Relaxed crystal structures

Ba2BiSb2 (Immm), relaxed in PBE:
{"group": "Immm", "cell": {"a": 4.832, "b": 7.668, "c": 10.123}, "sites": [["Ba", "4i", 0, 0, 0.2809], ["Bi", "2b", 0, 0.5, 0.5], ["Sb", "4g", 0, 0.2969, 0]]}

Ba3BiO (Pm-3m), relaxed in PBE:
{"group": "Pm-3m", "cell": {"a": 5.471}, "sites": [["Ba", "3c", 0, 0.5, 0.5], ["Bi", "1a", 0, 0, 0], ["O", "1b", 0.5, 0.5, 0.5]]}

Ba3PbO (Imma), no spin, relaxed in PBE:
{"group": "Imma", "cell": {"a": 7.803, "b": 11.03, "c": 7.81}, "sites": [["Ba", "4e", 0, 0.25, 0.0248], ["Ba", "8g", 0.25, 0.5125, 0.25], ["Pb", "4e", 0, 0.25, 0.5004], ["O", "4a", 0, 0, 0]]}

Ba3LaBi3 (R3c), no spin, relaxed in PBE:
{"group": "R3c", "cell": {"a": 15.039, "c": 8.886}, "sites": [["La", "6a", 0, 0, 0.15], ["Ba", "18b", 0.8811, 0.2586, 0.6358], ["Bi", "18b", 0.8447, 0.0389, 0.4307]]}

Ba4BiAs (P4/nmm), relaxed in PBE:
{"group": "P4/nmm", "origin": 2, "cell": {"a": 5.217, "c": 18.589}, "sites": [["Ba", "4f", 0.75, 0.25, 0.2641], ["Bi", "2c", 0.25, 0.25, 0.121], ["Ba", "2c", 0.25, 0.25, 0.9257], ["As", "2c", 0.25, 0.25, 0.3858], ["Ba", "2c", 0.25, 0.25, 0.5609]]}

Ba7Bi3O2 (I4/mmm), relaxed in PBE:
{"group": "I4/mmm", "cell": {"a": 5.37, "c": 30.102}, "sites": [["Bi", "2b", 0, 0, 0.5], ["Bi", "4e", 0, 0, 0.3209], ["O", "4e", 0, 0, 0.0894], ["Ba", "2a", 0, 0, 0], ["Ba", "8g", 0, 0.5, 0.095], ["Ba", "4e", 0, 0, 0.2029]]}
